Relaxed structures from a DFT study of an S vacancy near the interface of amorphous HfO2 on monolayer MoS2

They can include metastable forms and reference structures, such as a clean host or a free molecule. Learned potentials proposed many of the starting structures, and made any amorphous part.

A periodic cell (H16Hf92Mo32O192S63, charge -1, net moment 1 μB), relaxed in HSE06+D3(BJ):
395
Lattice="12.6898 10.9897 0 -12.6898 10.9897 0 0 0 19.6023" pbc="T T T"
S -3.391 4.103 1.544
S -5.001 6.858 1.518
S 7.646 6.863 1.515
S -0.168 9.547 1.548
S -9.76 9.624 1.538
S -3.401 9.614 1.543
S 9.267 9.629 1.541
S 4.493 12.344 1.55
S -8.214 12.372 1.549
S -5.026 12.351 1.516
S 7.672 12.352 1.527
S -6.631 15.103 1.53
S -3.416 15.085 1.524
S -0.237 15.081 1.531
S 6.088 15.095 1.532
S -1.833 17.835 1.501
S 1.345 17.842 1.525
S -0.23 20.611 1.514
S 1.337 1.382 1.572
S -0.193 4.141 1.57
S 2.858 4.171 1.599
S -1.737 6.824 1.55
S 4.393 6.882 1.586
S -6.607 9.618 1.551
S 2.92 9.563 1.56
S 6.067 9.605 1.57
S -1.816 12.342 1.552
S 1.342 12.333 1.552
S 10.874 12.37 1.565
S 2.918 15.086 1.56
S 4.49 17.863 1.559
Mo -1.798 8.672 3.049
Mo -5.022 14.189 3.046
Mo -3.438 16.932 3.037
Mo -1.819 19.671 3.033
Mo -0.245 0.436 3.09
Mo -1.818 3.206 3.103
Mo 1.331 3.202 3.138
Mo -6.591 5.945 3.061
Mo -3.413 5.945 3.059
Mo 6.067 5.946 3.065
Mo -8.184 8.698 3.085
Mo -5.014 8.687 3.056
Mo 4.493 8.691 3.118
Mo 7.669 8.684 3.061
Mo -9.777 11.441 3.098
Mo -6.609 11.448 3.074
Mo -3.433 11.445 3.061
Mo -0.238 11.412 3.086
Mo 2.921 11.429 3.1
Mo 6.09 11.441 3.085
Mo 9.26 11.449 3.072
Mo -8.198 14.2 3.092
Mo -1.831 14.186 3.076
Mo 1.335 14.171 3.091
Mo 4.511 14.181 3.084
Mo 7.684 14.188 3.059
Mo -0.247 16.925 3.052
Mo 2.92 16.927 3.081
Mo 1.342 19.674 3.057
Mo -0.21 5.904 3.161
Mo 2.864 5.97 3.153
Mo 1.39 8.675 3.151
S 1.32 1.337 4.638
S -3.43 4.128 4.605
S 4.503 6.843 4.646
S -5.003 6.863 4.59
S -1.851 6.863 4.609
S 7.673 6.853 4.586
S -9.777 9.593 4.619
S -6.587 9.611 4.615
S -3.41 9.581 4.553
S -0.242 9.579 4.61
S 6.11 9.607 4.631
S 9.278 9.578 4.557
S -1.855 12.345 4.608
S 1.32 12.334 4.618
S 10.834 12.346 4.622
S -8.185 12.362 4.625
S -5.022 12.369 4.596
S 4.511 12.357 4.628
S 7.675 12.368 4.609
S -6.592 15.111 4.596
S -3.438 15.111 4.588
S -0.252 15.114 4.607
S 2.931 15.098 4.626
S 6.107 15.109 4.6
S -1.853 17.84 4.563
S 1.332 17.843 4.602
S 4.518 17.845 4.61
S -0.241 20.56 4.582
S -0.26 4.112 4.679
S 2.937 4.133 4.67
S 1.326 6.869 4.681
S 2.927 9.618 4.671
H -3.652 10.125 6.655
H 9.033 10.11 6.665
H -1.374 7.448 6.88
H -1.389 18.432 6.899
H -3.686 3.405 7.128
H -3.696 14.405 7.13
O -10.214 13.04 7.233
O 2.477 13.03 7.226
O -0.798 10.683 7.276
O 11.885 10.668 7.26
O -3.546 10.789 7.342
O 9.14 10.778 7.347
O -0.642 13.576 7.342
O -0.543 18.516 7.347
O -0.645 2.574 7.357
H 6.284 5.446 7.434
O -0.545 7.531 7.361
H 6.289 16.432 7.441
Hf -1.977 12.196 7.525
Hf 10.71 12.186 7.527
O 1.581 4.773 7.623
O -5.979 6.306 7.561
O 6.714 6.305 7.557
O 1.584 15.764 7.616
O 3.621 17.622 7.647
O 3.624 6.626 7.655
O -8.4 9.814 7.824
O 4.291 9.807 7.83
O -7.375 14.884 7.803
O 5.315 14.883 7.802
O -3.759 13.821 7.9
O 8.937 13.809 7.897
O -10.801 9.793 7.958
O 1.891 9.79 7.963
Hf 1.026 2.867 8.342
Hf 3.58 4.737 8.286
O -1.691 5.016 8.338
Hf -9.612 11.52 8.316
Hf 3.079 11.514 8.314
O -7.535 12.094 8.26
O 5.157 12.088 8.256
Hf 1.031 13.855 8.331
Hf 3.583 15.732 8.283
O -1.694 16.011 8.338
Hf -0.045 9.301 8.399
Hf -0.046 20.288 8.396
O -5.143 8.998 8.483
O 7.547 8.988 8.49
Hf 0.086 5.837 8.561
Hf -9.456 8.242 8.627
Hf 3.234 8.236 8.632
Hf 0.086 16.823 8.56
Hf -6.115 13.595 8.659
Hf 6.576 13.59 8.654
Hf -6.728 10.235 8.842
Hf 5.964 10.228 8.842
O 1.276 7.53 9.065
O 1.274 18.522 9.057
O -5.207 11.674 9.244
O 7.485 11.669 9.245
O 1.048 1.126 9.301
Hf -5.498 7.07 9.258
Hf 7.188 7.058 9.261
O 1.046 12.119 9.3
O -3.601 6.435 9.434
O -1.995 8.856 9.407
Hf -3.598 10.071 9.394
Hf 9.093 10.063 9.398
O -2.249 11.724 9.426
O 10.447 11.712 9.429
O -3.6 17.426 9.437
O -1.993 19.838 9.403
O 2.95 3.22 9.594
Hf -3.084 4.411 9.601
O -7.406 8.098 9.568
O 5.284 8.09 9.573
O 2.952 14.213 9.586
O -5.215 15.38 9.568
Hf -3.087 15.403 9.601
O 7.481 15.367 9.563
O 0.543 4.267 9.887
O 0.544 15.255 9.879
O 3.705 5.544 10.179
O 3.705 16.536 10.174
O -9.529 11.171 10.321
O 3.158 11.173 10.32
O -0.497 6.556 10.447
O 0.431 9.72 10.354
O -0.494 17.544 10.446
O 0.431 20.711 10.351
O -6.745 13.535 10.526
O 5.947 13.53 10.522
O -1.593 3.201 10.588
O -1.594 14.192 10.583
O 3.047 19.286 10.747
O 3.048 8.295 10.753
O -4.247 8.548 10.848
O -6.907 10.578 10.776
O 5.78 10.575 10.775
Hf -2.479 7.36 10.93
O 8.448 8.545 10.854
Hf -2.477 18.347 10.934
O -4.145 13.637 11.025
O 8.547 13.63 11.028
O -6.21 6.221 11.07
O 6.48 6.224 11.083
Hf 0.867 7.957 11.174
Hf -11.522 11.519 11.19
Hf 1.165 11.519 11.187
Hf 0.867 18.948 11.171
Hf 4.607 6.984 11.295
O -3.822 10.936 11.306
O 8.87 10.932 11.308
Hf -2.392 12.563 11.314
Hf 10.301 12.558 11.314
Hf 4.61 17.978 11.286
O -2.431 5.352 11.369
Hf -5.592 12.059 11.426
Hf 7.099 12.056 11.424
O -2.431 16.341 11.372
Hf 2.955 3.996 11.464
Hf 2.958 14.984 11.459
Hf -0.493 4.681 11.63
Hf 6.847 15.148 11.555
Hf -5.845 15.152 11.562
Hf -0.492 15.669 11.625
Hf -8.653 10.205 11.859
Hf 4.033 10.203 11.856
O 1.511 5.413 11.968
O 1.512 16.398 11.964
O 1.8 2.302 12.102
O -1.052 8.267 12.12
O 1.8 13.292 12.097
O -1.05 19.258 12.12
O -0.645 0.773 12.188
O -0.647 11.765 12.186
O 4.893 4.243 12.3
O 4.895 15.227 12.293
O -7.475 8.607 12.485
O 5.213 8.608 12.488
O -10.618 10.246 12.483
O 2.069 10.246 12.482
Hf -4.419 9.31 12.759
Hf 8.275 9.308 12.763
O -4.494 4.687 13.033
O -3.406 7.41 12.986
O 1.521 7.886 13.026
O -8.135 11.628 13.043
O 4.553 11.624 13.043
O -5.82 13.425 13.044
O 6.869 13.423 13.042
O -4.496 15.68 13.04
O -3.403 18.398 12.992
O 1.522 18.875 13.021
O 3.77 6.545 13.143
O 3.769 17.533 13.129
O -5.552 10.884 13.176
O 7.138 10.881 13.173
O -2.873 12.695 13.295
O 9.82 12.691 13.296
O -0.367 3.596 13.365
O -0.368 14.585 13.361
O -2.726 9.844 13.514
O 9.967 9.842 13.519
O 2.792 4.034 13.688
O -0.485 6.166 13.657
O 2.796 15.021 13.684
O -0.483 17.156 13.653
Hf 1.792 6.079 13.986
Hf -1.626 7.959 14.049
Hf 1.796 17.068 13.978
Hf 1.331 2.608 14.141
Hf -1.496 11.36 14.125
Hf 11.197 11.358 14.128
Hf 1.331 13.596 14.135
Hf -1.621 18.947 14.052
O -6.653 5.968 14.189
O 6.035 5.974 14.201
Hf -7.657 7.752 14.328
Hf 5.034 7.761 14.333
Hf -4.138 14.023 14.283
Hf 8.553 14.019 14.278
Hf -4.619 6.3 14.395
O -5.496 8.327 14.385
O 7.196 8.328 14.389
Hf 1.61 9.457 14.378
Hf -6.776 11.899 14.444
Hf 5.915 11.894 14.44
Hf 4.654 15.474 14.442
Hf -4.619 17.292 14.402
Hf 1.615 20.446 14.377
Hf 4.648 4.493 14.451
O -0.424 9.602 14.524
O -0.419 20.592 14.523
O -10.977 11.533 14.663
O 1.709 11.532 14.66
O -9.12 9.106 14.83
O 3.563 9.104 14.835
O -2.672 6.197 15.13
O -7.888 13.509 15.136
O 4.804 13.504 15.132
O -2.67 17.184 15.135
Hf -1.106 4.797 15.174
Hf -1.103 15.787 15.169
O -0.232 1.767 15.337
O 0.95 4.57 15.324
O -0.233 12.76 15.334
O 0.954 15.558 15.315
O -2.485 3.288 15.446
O 1.35 7.544 15.37
O -2.484 14.28 15.446
O 1.361 18.533 15.365
O -4.856 4.548 15.506
O 3.44 5.845 15.478
O -5.151 12.798 15.538
O 7.542 12.791 15.533
O -4.857 15.542 15.514
O 3.455 16.842 15.462
O -6.97 10.319 15.657
O 5.719 10.311 15.651
O -2.486 11.538 15.798
O 10.206 11.534 15.802
O -2.723 8.722 15.867
O 9.984 8.718 15.872
O 2.27 2.599 16.104
O 2.273 13.586 16.097
O -0.689 6.531 16.445
O -7.434 7.823 16.355
O 5.248 7.823 16.362
O -0.68 17.524 16.435
O -4.826 6.954 16.471
O 7.862 6.96 16.478
Hf -5.61 8.917 16.581
Hf 7.069 8.918 16.587
O -11.03 9.681 16.632
O 1.652 9.683 16.633
O -7.392 15.52 16.59
O 5.302 15.516 16.583
Hf -11.394 11.715 16.706
Hf 1.292 11.716 16.704
Hf -8.784 9.519 16.838
Hf 3.897 9.517 16.843
Hf -1.446 2.091 17.027
Hf -1.448 13.085 17.024
Hf -2.498 7.132 17.111
O -4.597 10.54 17.147
O 8.095 10.531 17.148
Hf 4.245 13.448 17.089
Hf -8.448 13.454 17.094
O -0.836 15.072 17.145
Hf -2.487 18.118 17.113
O -0.841 4.078 17.151
Hf 0.836 7.732 17.243
Hf 0.847 18.72 17.239
Hf 1.233 3.991 17.294
Hf -5.468 5.082 17.324
Hf -2.413 10.2 17.338
Hf 10.283 10.196 17.342
O -9.338 11.528 17.287
O 3.349 11.528 17.286
Hf 1.239 14.977 17.283
Hf -5.475 16.079 17.33
O -0.605 11.129 17.396
O 12.09 11.122 17.399
Hf 3.818 16.983 17.438
Hf 3.808 5.995 17.453
Hf 7.763 12.549 17.501
Hf -4.931 12.556 17.507
O 3.063 7.922 17.788
O 1.654 16.914 17.838
O 3.075 18.909 17.788
O 1.64 5.93 17.862
O -1.059 8.479 17.918
O -6.878 12.572 17.909
O 5.815 12.565 17.902
O -1.043 19.459 17.925
O 0.561 2.215 17.998
O 3.258 4.005 18.037
O 0.563 13.207 17.996
O 3.264 14.992 18.028
O -7.033 9.47 18.129
O 5.649 9.483 18.13
O -4.856 14.44 18.129
O 7.836 14.432 18.125
O -3.509 5.67 18.214
O -3.698 8.536 18.247
O -2.932 12.277 18.172
O 9.76 12.267 18.175
O -3.508 16.664 18.218
O 9.014 8.535 18.256
O -7.007 6.08 18.505
O 5.671 6.077 18.52
H -6.853 10.34 18.504
H 5.823 10.358 18.497
H -3.138 4.904 18.659
H -3.145 15.892 18.659
H -6.845 6.808 19.109
H 5.822 6.771 19.165
H -3.799 8.439 19.195
H 8.917 8.417 19.202

A periodic cell (H16Hf92Mo32O192S63, charge -2, net moment 2 μB), relaxed in HSE06+D3(BJ):
395
Lattice="12.6898 10.9897 0 -12.6898 10.9897 0 0 0 19.6023" pbc="T T T"
S -3.37 4.141 1.539
S -4.993 6.892 1.51
S -1.733 6.876 1.535
S 7.666 6.894 1.51
S -0.179 9.578 1.535
S -9.748 9.65 1.53
S -6.601 9.651 1.547
S -3.403 9.653 1.538
S 9.29 9.664 1.524
S -5.022 12.386 1.517
S 1.349 12.358 1.548
S 4.506 12.372 1.539
S 7.693 12.389 1.514
S -6.622 15.135 1.543
S -3.407 15.114 1.527
S -0.229 15.106 1.527
S 6.103 15.123 1.524
S -1.819 17.861 1.494
S 1.356 17.866 1.516
S -0.213 20.639 1.502
S 1.352 1.405 1.563
S -0.177 4.195 1.573
S 2.887 4.201 1.607
S 4.413 6.905 1.591
S 2.915 9.587 1.557
S 6.092 9.645 1.554
S -8.203 12.402 1.55
S -1.813 12.374 1.552
S 10.897 12.408 1.556
S 2.929 15.111 1.553
S 4.5 17.891 1.551
Mo -1.805 8.713 3.045
Mo 7.692 8.723 3.048
Mo 7.702 14.222 3.049
Mo -3.421 16.964 3.034
Mo -0.234 16.952 3.045
Mo -1.801 19.701 3.02
Mo 1.355 19.698 3.047
Mo -0.229 0.462 3.08
Mo -1.8 3.242 3.098
Mo 1.348 3.219 3.127
Mo -6.581 5.974 3.053
Mo -3.404 5.984 3.053
Mo 6.093 5.986 3.071
Mo -8.176 8.725 3.078
Mo -5.012 8.719 3.05
Mo 1.365 8.707 3.146
Mo 4.523 8.733 3.101
Mo -0.236 11.443 3.083
Mo -9.766 11.463 3.093
Mo -6.602 11.476 3.074
Mo -3.432 11.478 3.061
Mo 2.933 11.459 3.091
Mo 6.112 11.477 3.071
Mo 9.281 11.483 3.058
Mo -8.184 14.22 3.103
Mo -5.011 14.221 3.052
Mo -1.823 14.217 3.077
Mo 1.345 14.198 3.085
Mo 4.526 14.208 3.075
Mo 2.931 16.952 3.072
Mo -0.219 5.975 3.159
Mo 2.929 5.973 3.197
S 9.299 9.614 4.543
S 1.331 1.36 4.63
S -3.413 4.162 4.597
S -4.997 6.894 4.583
S -1.852 6.905 4.607
S 7.699 6.897 4.582
S -9.768 9.616 4.612
S -6.583 9.637 4.612
S -3.414 9.615 4.551
S -0.243 9.613 4.606
S 6.133 9.647 4.617
S -8.177 12.379 4.628
S -5.018 12.399 4.599
S -1.85 12.373 4.61
S 1.333 12.359 4.608
S 4.528 12.383 4.616
S 7.695 12.402 4.596
S 10.852 12.378 4.614
S -6.578 15.146 4.601
S -3.425 15.145 4.589
S -0.238 15.142 4.603
S 2.945 15.123 4.617
S 6.122 15.137 4.59
S -1.835 17.874 4.555
S 1.346 17.869 4.593
S 4.527 17.871 4.601
S -0.226 20.587 4.571
S -0.235 4.145 4.661
S 2.946 4.122 4.685
S 1.35 6.897 4.682
S 4.554 6.909 4.654
S 2.948 9.644 4.65
H -3.658 10.135 6.645
H 9.027 10.112 6.654
H -1.33 7.448 6.825
H -1.345 18.435 6.848
H -3.696 3.403 7.122
H -3.701 14.406 7.127
O -10.21 13.04 7.245
O 2.485 13.036 7.236
O -0.791 10.691 7.289
O 11.889 10.67 7.264
O -3.542 10.785 7.344
O 9.14 10.77 7.346
O -0.526 18.517 7.345
O -0.649 2.576 7.375
H 6.287 5.448 7.419
O -0.538 7.531 7.366
O -0.642 13.582 7.355
H 6.291 16.432 7.433
Hf -1.976 12.199 7.514
Hf 10.708 12.185 7.511
O 1.581 4.769 7.631
O -5.981 6.306 7.566
O 6.722 6.301 7.561
O 1.586 15.764 7.621
O 3.631 6.619 7.664
O 3.625 17.619 7.652
O -8.397 9.811 7.829
O 4.294 9.804 7.837
O -7.371 14.879 7.808
O 5.318 14.88 7.805
O -3.761 13.827 7.9
O 8.929 13.812 7.894
O -10.797 9.791 7.964
O 1.894 9.787 7.97
Hf 1.027 2.866 8.347
Hf 3.58 4.73 8.28
O -1.689 5.014 8.344
Hf -9.609 11.518 8.319
Hf 3.083 11.511 8.313
O -7.532 12.091 8.265
O 5.161 12.086 8.258
Hf 1.034 13.855 8.336
Hf 3.586 15.728 8.283
O -1.69 16.012 8.343
Hf -0.042 9.299 8.398
Hf -0.043 20.288 8.396
O -5.142 8.996 8.486
O 7.55 8.984 8.493
Hf 0.087 5.837 8.557
Hf -9.453 8.24 8.63
Hf 3.237 8.232 8.632
Hf 0.089 16.823 8.561
Hf -6.111 13.594 8.657
Hf 6.58 13.588 8.652
Hf -6.725 10.233 8.843
Hf 5.968 10.226 8.841
O 1.281 7.525 9.071
O 1.278 18.519 9.065
O -5.204 11.672 9.246
O 7.488 11.666 9.245
O 1.051 1.123 9.307
Hf -5.495 7.068 9.26
Hf 7.19 7.054 9.262
O 1.05 12.118 9.303
O -3.599 6.433 9.437
O -1.992 8.858 9.413
Hf -3.594 10.072 9.391
Hf 9.097 10.062 9.394
O -2.255 11.731 9.421
O 10.442 11.717 9.419
O -3.597 17.424 9.439
O -1.988 19.837 9.406
O 2.954 3.218 9.6
Hf -3.082 4.409 9.601
O -7.403 8.096 9.572
O 5.287 8.085 9.576
O 2.956 14.214 9.592
O -5.212 15.379 9.572
Hf -3.085 15.402 9.602
O 7.482 15.368 9.566
O 0.547 4.267 9.893
O 0.548 15.256 9.884
O 3.706 5.542 10.179
O 3.707 16.536 10.176
O -9.526 11.17 10.325
O 3.162 11.173 10.321
O -0.496 6.556 10.446
O 0.435 9.717 10.356
O -0.492 17.544 10.448
O 0.434 20.709 10.353
O -6.74 13.532 10.527
O 5.951 13.527 10.522
O -1.591 3.2 10.591
O -1.591 14.192 10.586
O 3.052 8.295 10.755
O -6.904 10.576 10.778
O 5.784 10.572 10.775
O 3.051 19.286 10.751
Hf -2.477 7.359 10.93
O -4.245 8.546 10.85
O 8.452 8.543 10.856
Hf -2.475 18.346 10.934
O -4.142 13.634 11.025
O 8.55 13.628 11.025
O -6.207 6.219 11.074
O 6.484 6.221 11.086
Hf 0.87 7.952 11.175
Hf -11.519 11.518 11.193
Hf 1.169 11.516 11.189
Hf 0.869 18.947 11.173
Hf 4.61 6.98 11.295
O -3.818 10.934 11.306
O 8.873 10.93 11.307
Hf -2.388 12.561 11.31
Hf 10.303 12.554 11.308
Hf 4.613 17.975 11.288
O -2.43 5.352 11.371
Hf -5.588 12.057 11.426
Hf 7.102 12.053 11.422
O -2.429 16.34 11.374
Hf 2.955 3.998 11.464
Hf 2.959 14.985 11.461
Hf -0.492 4.682 11.63
Hf -5.844 15.149 11.563
Hf 6.849 15.145 11.555
Hf -0.49 15.669 11.626
Hf -8.651 10.201 11.86
Hf 4.037 10.2 11.856
O 1.511 5.418 11.971
O 1.513 16.399 11.968
O 1.801 2.3 12.105
O -1.049 8.264 12.122
O 1.802 13.291 12.099
O -1.048 19.256 12.122
O -0.644 0.77 12.186
O -0.645 11.764 12.185
O 4.893 4.24 12.3
O 4.897 15.224 12.294
O -7.472 8.604 12.487
O 5.217 8.605 12.489
O -10.615 10.242 12.485
O 2.074 10.245 12.485
Hf -4.417 9.308 12.76
Hf 8.276 9.305 12.764
O -4.491 4.684 13.033
O -3.404 7.408 12.988
O 1.524 7.886 13.028
O -8.134 11.622 13.048
O 4.558 11.619 13.045
O -5.818 13.422 13.045
O 6.872 13.42 13.041
O -4.492 15.676 13.04
O -3.4 18.395 12.993
O 1.525 18.874 13.024
O 3.771 6.543 13.143
O 3.771 17.531 13.129
O -5.55 10.882 13.177
O 7.142 10.88 13.174
O -2.871 12.694 13.294
O 9.822 12.689 13.292
O -0.364 3.597 13.366
O -0.365 14.585 13.362
O -2.724 9.843 13.513
O 9.969 9.84 13.518
O 2.792 4.035 13.69
O -0.483 6.167 13.662
O 2.797 15.02 13.686
O -0.481 17.156 13.657
Hf 1.794 6.08 13.989
Hf 1.798 17.068 13.981
Hf 1.332 2.608 14.142
Hf -1.624 7.958 14.051
Hf -1.495 11.359 14.125
Hf 11.197 11.357 14.127
Hf 1.332 13.595 14.136
Hf -1.621 18.946 14.054
O -6.65 5.966 14.187
O 6.037 5.971 14.196
Hf -7.656 7.749 14.33
Hf 5.038 7.759 14.334
Hf -4.137 14.019 14.285
Hf 8.555 14.016 14.279
Hf -4.616 6.298 14.395
O -5.494 8.324 14.385
O 7.199 8.324 14.389
Hf 1.613 9.456 14.38
Hf -6.774 11.895 14.446
Hf 5.918 11.889 14.443
Hf 4.655 15.472 14.443
Hf -4.618 17.288 14.403
Hf 1.616 20.444 14.379
Hf 4.649 4.492 14.453
O -0.422 9.603 14.522
O -0.418 20.59 14.522
O -10.977 11.53 14.662
O 1.71 11.532 14.66
O -9.12 9.102 14.832
O 3.565 9.101 14.836
O -2.67 6.195 15.132
O -7.888 13.505 15.133
O 4.805 13.501 15.13
O -2.669 17.182 15.135
Hf -1.104 4.796 15.177
Hf -1.102 15.785 15.171
O -0.232 1.764 15.334
O 0.952 4.569 15.327
O -0.232 12.76 15.332
O 0.956 15.558 15.316
O -2.483 3.286 15.444
O 1.348 7.544 15.372
O -2.482 14.278 15.445
O 1.358 18.532 15.368
O -4.855 4.546 15.505
O 3.444 5.848 15.478
O -5.148 12.793 15.539
O 7.544 12.79 15.534
O -4.857 15.537 15.513
O 3.457 16.843 15.462
O -6.969 10.313 15.658
O 5.721 10.306 15.651
O -2.484 11.535 15.797
O 10.207 11.53 15.799
O -2.721 8.719 15.866
O 9.984 8.715 15.87
O 2.269 2.595 16.103
O 2.273 13.586 16.096
O -7.433 7.818 16.355
O 5.252 7.819 16.362
O -0.68 17.522 16.44
O -0.687 6.527 16.451
O -4.824 6.951 16.47
O 7.864 6.952 16.475
Hf -5.608 8.911 16.586
Hf 7.073 8.909 16.597
O -11.03 9.679 16.633
O 1.654 9.683 16.632
O -7.39 15.518 16.581
O 5.303 15.514 16.577
Hf -11.394 11.713 16.706
Hf 1.294 11.715 16.705
Hf -8.782 9.517 16.84
Hf 3.901 9.515 16.845
Hf -1.445 2.088 17.027
Hf -1.446 13.082 17.025
O -0.84 4.074 17.149
Hf -2.496 7.131 17.115
O -4.596 10.536 17.142
O 8.095 10.531 17.141
Hf 4.246 13.448 17.087
Hf -8.447 13.453 17.091
O -0.835 15.069 17.145
Hf -2.489 18.116 17.115
Hf 0.839 7.731 17.248
Hf 0.846 18.719 17.244
Hf 1.234 3.989 17.298
Hf -5.464 5.079 17.325
Hf -2.41 10.198 17.341
Hf 10.28 10.195 17.343
O -9.337 11.525 17.283
O 3.352 11.528 17.281
Hf 1.241 14.976 17.285
Hf -5.473 16.074 17.334
O -0.602 11.128 17.392
O 12.09 11.118 17.394
Hf 3.82 16.983 17.439
Hf 3.809 5.993 17.457
Hf 7.763 12.546 17.506
Hf -4.932 12.55 17.511
O 3.063 7.919 17.782
O 1.655 16.914 17.836
O 3.074 18.907 17.785
O 1.642 5.928 17.858
O -1.058 8.483 17.91
O -6.879 12.572 17.903
O 5.814 12.566 17.898
O -1.049 19.46 17.924
O 0.559 2.21 17.994
O 3.259 4.002 18.028
O 0.563 13.206 17.993
O 3.266 14.993 18.023
O -7.032 9.456 18.129
O 5.65 9.474 18.128
O -4.851 14.434 18.123
O 7.841 14.429 18.12
O -3.51 5.668 18.21
O -3.697 8.535 18.246
O 8.997 8.531 18.247
O -2.93 12.27 18.168
O 9.762 12.261 18.171
O -3.507 16.659 18.214
O -7.005 6.07 18.5
O 5.671 6.06 18.514
H -6.85 10.31 18.537
H 5.825 10.335 18.526
H -3.144 4.924 18.694
H -3.145 15.898 18.675
H -6.848 6.763 19.145
H -3.797 8.438 19.195
H 8.881 8.42 19.192
H 5.786 6.66 19.255
